Relaxed surfaces of AlIn3As4 (P-43m)

Miller indices refer to the conventional cell with roughly a = 6.0 Å. A slab's termination, or an adsorbate's site, needn't be the most stable one. Unless it was free, the lattice is the bulk crystal's, which may come from another functional.

A (110) slab (3 Al, 12 As and 9 In atoms), relaxed in r2SCAN with the first 8 atoms held:
24
Lattice="5.9944 0 0 0 8.4773 0 0 0 25.0279" pbc="T T F"
In 0 0 11.409
As 4.56 2.211 11.409
Al 0 4.239 11.409
As 4.56 6.267 11.409
As 1.434 4.239 13.437
In 2.997 2.119 13.528
In 2.997 6.358 13.528
As 1.434 0 13.619
As 4.401 1.999 6.912
As 4.401 6.479 6.912
In 5.588 4.239 7.591
Al 5.58 0 7.68
As 1.475 0 9.215
In 3.048 2.125 9.203
In 3.048 6.352 9.203
As 1.47 4.239 9.408
As 4.595 2.031 15.643
As 4.595 6.446 15.643
Al 0.028 0 15.694
In 0.065 4.239 15.733
In 2.587 2.084 17.301
In 2.587 6.393 17.301
As 1.151 0 17.887
As 1.358 4.239 18.062

A (100) slab (3 Al, 12 As and 9 In atoms), relaxed in r2SCAN:
24
Lattice="5.9944 0 0 0 5.9944 0 0 0 32.3231" pbc="T T F"
In 2.997 0 8.375
As 4.843 1.643 8.616
As 1.151 4.352 8.616
In 2.997 2.997 10.115
Al 0 0 10.165
As 1.446 1.435 11.6
As 4.548 4.559 11.6
In 2.997 0 13.17
In 0 2.997 13.156
As 4.565 1.433 14.727
As 1.43 4.562 14.727
Al 0 0 16.162
In 2.997 2.997 16.162
As 1.433 1.43 17.596
As 4.562 4.565 17.596
In 2.997 0 19.167
In 0 2.997 19.153
As 4.559 1.446 20.723
As 1.435 4.548 20.723
Al 0 0 22.158
In 2.997 2.997 22.208
As 1.643 1.151 23.707
As 4.352 4.843 23.707
In 0 2.997 23.948

A (210) slab (4 Al, 16 As and 12 In atoms), relaxed in r2SCAN with the first 14 atoms held:
32
Lattice="5.9944 0 0 0 13.4038 0 0 0 26.4034" pbc="T T F"
In 2.997 4.021 11.191
Al 0 10.723 11.191
As 4.56 12.647 11.832
As 1.434 6.003 11.948
In 0 1.34 12.532
In 2.997 8.042 12.532
As 1.434 10.082 13.115
As 4.56 3.438 13.231
Al 0 5.362 13.872
In 2.997 12.063 13.872
As 4.56 7.285 14.513
As 1.434 0.641 14.629
In 2.997 2.681 15.212
In 0 9.383 15.212
As 4.255 1.037 7.743
In 5.928 12.682 8.338
As 4.296 4.774 8.965
Al 5.468 2.691 9.098
As 1.586 11.041 9.228
In 2.913 13.296 9.851
In 5.546 6.683 10.261
As 1.419 2.029 10.421
As 4.371 8.983 10.403
As 1.19 4.541 15.91
As 4.55 11.495 15.937
In 2.54 6.725 16.076
Al 5.928 0.086 16.539
As 4.791 2.209 17.221
As 1.245 8.538 17.437
In 2.497 10.763 17.393
In 2.969 0.763 18.103
As 1.069 12.631 18.625

A (331) slab (8 Al, 32 As and 24 In atoms), relaxed in r2SCAN with the first 24 atoms held:
64
Lattice="8.4773 0 0 4.2386 18.4758 0 0 0 25.6706" pbc="T T F"
As 4.239 11.627 11.177
As 2.028 2.494 11.296
As 6.449 2.494 11.296
As 8.477 11.585 11.355
In 4.239 3.89 11.625
Al 8.477 3.89 11.625
In 6.358 13.128 11.625
In 10.597 13.128 11.625
As 4.239 17.462 12.552
As 2.028 8.328 12.671
As 6.449 8.328 12.671
As 8.477 17.42 12.73
In 2.119 0.486 13
In 6.358 0.486 13
In 4.239 9.724 13
Al 8.477 9.724 13
As 8.477 4.82 13.928
As 6.449 14.163 14.046
As 10.505 14.163 14.046
As 4.239 4.778 14.105
In 2.119 6.321 14.375
In 6.358 6.321 14.375
In 4.239 15.559 14.375
Al 8.477 15.559 14.375
As 2.244 3.289 6.95
As 6.233 3.289 6.95
In 8.477 4.246 7.863
Al 4.239 4.273 7.926
As 2.24 9.177 8.235
As 6.238 9.177 8.235
As 8.477 18.207 8.255
In 2.277 1.351 8.811
In 6.2 1.351 8.811
As 4.239 18.473 9.112
In 8.477 10.173 9.158
Al 4.239 10.132 9.258
As 4.239 5.815 9.829
As 6.273 14.992 9.801
As 10.681 14.992 9.801
As 8.477 5.77 10.015
In 2.117 7.34 10.158
In 6.361 7.34 10.158
In 8.477 16.449 10.202
Al 4.239 16.286 10.311
In 6.483 11.948 15.309
In 10.472 11.948 15.309
As 2.206 1.544 15.44
As 6.272 1.544 15.44
As 8.477 10.329 15.448
As 4.239 10.619 15.608
Al 4.239 2.917 15.801
In 8.477 2.952 15.852
In 6.4 17.66 16.546
In 10.555 17.66 16.546
Al 4.239 8.346 16.584
As 2.05 7.441 16.839
As 6.427 7.441 16.839
As 8.477 16.114 16.791
As 4.239 16.274 16.95
In 2.181 5.053 17.894
In 6.297 5.053 17.894
In 8.477 9.072 18.092
As 4.239 3.512 18.198
As 8.477 3.728 18.4
